Relaxed crystal structures

Sr8Ga2O (C2/m), relaxed in r2SCAN+rVV10:
{"group": "C2/m", "cell": {"a": 30.384, "b": 4.316, "c": 6.597, "beta": 97.62}, "sites": [["Sr", "4i", 0.0664, 0, 0.2638], ["Sr", "4i", 0.1613, 0, 0.8154], ["Sr", "4i", 0.3, 0, 0.6656], ["Sr", "4i", 0.4637, 0, 0.2022], ["Ga", "4i", 0.2579, 0, 0.112], ["O", "2a", 0, 0, 0]]}

Ga2SeS (P63mc), relaxed in r2SCAN+rVV10:
{"group": "P6_3mc", "cell": {"a": 3.668, "c": 15.838}, "sites": [["Ga", "2b", "1/3", "2/3", 0.1723], ["Ga", "2b", "1/3", "2/3", 0.326], ["S", "2b", "1/3", "2/3", 0.607], ["Se", "2b", "1/3", "2/3", 0.9013]]}

Na3GaP2 (Ibam), relaxed in r2SCAN+rVV10:
{"group": "Ibam", "cell": {"a": 13.038, "b": 6.66, "c": 6.126}, "sites": [["Ga", "4a", 0, 0, 0.25], ["Na", "4b", 0.5, 0, 0.25], ["Na", "8j", 0.3132, 0.3052, 0], ["P", "8j", 0.1022, 0.2001, 0]]}

Li8InGa7Te16 (P-4), relaxed in r2SCAN+rVV10:
{"group": "P-4", "cell": {"a": 8.983, "c": 11.856}, "sites": [["Li", "1a", 0, 0, 0], ["Li", "1c", 0.5, 0.5, 0], ["Li", "2g", 0, 0.5, 0.5038], ["Li", "4h", 0.2527, 0.251, 0.2471], ["In", "1b", 0, 0, 0.5], ["Ga", "1d", 0.5, 0.5, 0.5], ["Ga", "2g", 0, 0.5, -0.0024], ["Ga", "4h", 0.255, 0.2507, 0.753], ["Te", "4h", 0.2576, 0.9901, 0.126], ["Te", "4h", 0.757, 0.4938, 0.1205], ["Te", "4h", 0.7442, 0.9931, 0.6324], ["Te", "4h", 0.2596, 0.4906, 0.6262]]}

Li8InGa7Te16 (P1), relaxed in r2SCAN+rVV10:
{"group": "P1", "cell": {"a": 7.482, "b": 8.928, "c": 14.359, "alpha": 89.94, "beta": 89.94, "gamma": 90.08}, "sites": [["In", "1a", 0.077, 0.1292, -0.0009], ["Ga", "1a", 0.9276, 0.8747, 0.254], ["Ga", "1a", 0.5769, 0.3812, -0.0022], ["Ga", "1a", 0.4291, 0.6272, 0.2499], ["Ga", "1a", 0.0725, 0.1253, 0.5012], ["Ga", "1a", 0.9242, 0.8683, 0.7466], ["Ga", "1a", 0.5723, 0.3735, 0.5009], ["Ga", "1a", 0.4238, 0.626, 0.749], ["Li", "1a", 0.0903, 0.6258, 1.0032], ["Li", "1a", 0.9081, 0.3822, 0.2508], ["Li", "1a", 0.5912, 0.8748, 0.9998], ["Li", "1a", 0.4166, 0.1224, 0.2505], ["Li", "1a", 0.0908, 0.6189, 0.4962], ["Li", "1a", 0.9091, 0.379, 0.7456], ["Li", "1a", 0.5862, 0.8786, 0.498], ["Li", "1a", 0.4117, 0.119, 0.747], ["Te", "1a", 0.07, 0.1232, 0.1938], ["Te", "1a", 0.931, 0.8779, 0.4371], ["Te", "1a", 0.5674, 0.3818, 0.1816], ["Te", "1a", 0.4344, 0.6196, 0.4331], ["Te", "1a", 0.0658, 0.1178, 0.6848], ["Te", "1a", 0.9269, 0.8683, 0.9293], ["Te", "1a", 0.5647, 0.3793, 0.684], ["Te", "1a", 0.4254, 0.6226, 0.9326], ["Te", "1a", 0.0945, 0.6353, 0.1932], ["Te", "1a", 0.905, 0.3654, 0.4419], ["Te", "1a", 0.5967, 0.8683, 0.1915], ["Te", "1a", 0.4055, 0.1331, 0.4418], ["Te", "1a", 0.0937, 0.6305, 0.6867], ["Te", "1a", 0.9058, 0.3866, 0.9363], ["Te", "1a", 0.5913, 0.8651, 0.6884], ["Te", "1a", 0.4307, 0.1336, 0.9376]]}

Li8InGa7Te16 (P2), relaxed in r2SCAN+rVV10:
{"group": "P2", "cell": {"a": 8.943, "b": 11.951, "c": 8.917, "beta": 89.86}, "sites": [["Li", "1a", 0, -0.0054, 0], ["Li", "1d", 0.5, 0, 0.5], ["Li", "1b", 0, 0.5043, 0.5], ["Li", "1a", 0, 0.5111, 0], ["In", "1c", 0.5, 0.4892, 0], ["Li", "2e", 0.2491, 0.2456, 0.2496], ["Li", "2e", 0.7686, 0.7485, 0.2547], ["Ga", "1d", 0.5, 0.4876, 0.5], ["Ga", "1c", 0.5, -0.0066, 0], ["Ga", "1b", 0, 0, 0.5], ["Ga", "2e", 0.2356, 0.7513, 0.2551], ["Ga", "2e", 0.7372, 0.2428, 0.2501], ["Te", "2e", 0.9868, 0.1244, 0.2557], ["Te", "2e", 0.7417, 0.8696, 0.9931], ["Te", "2e", 0.5001, 0.1172, 0.7566], ["Te", "2e", 0.2463, 0.8797, 0.4937], ["Te", "2e", 0.9868, 0.6219, 0.7501], ["Te", "2e", 0.2357, 0.3677, 0.9907], ["Te", "2e", 0.4956, 0.6288, 0.2645], ["Te", "2e", 0.7445, 0.37, 0.4913]]}
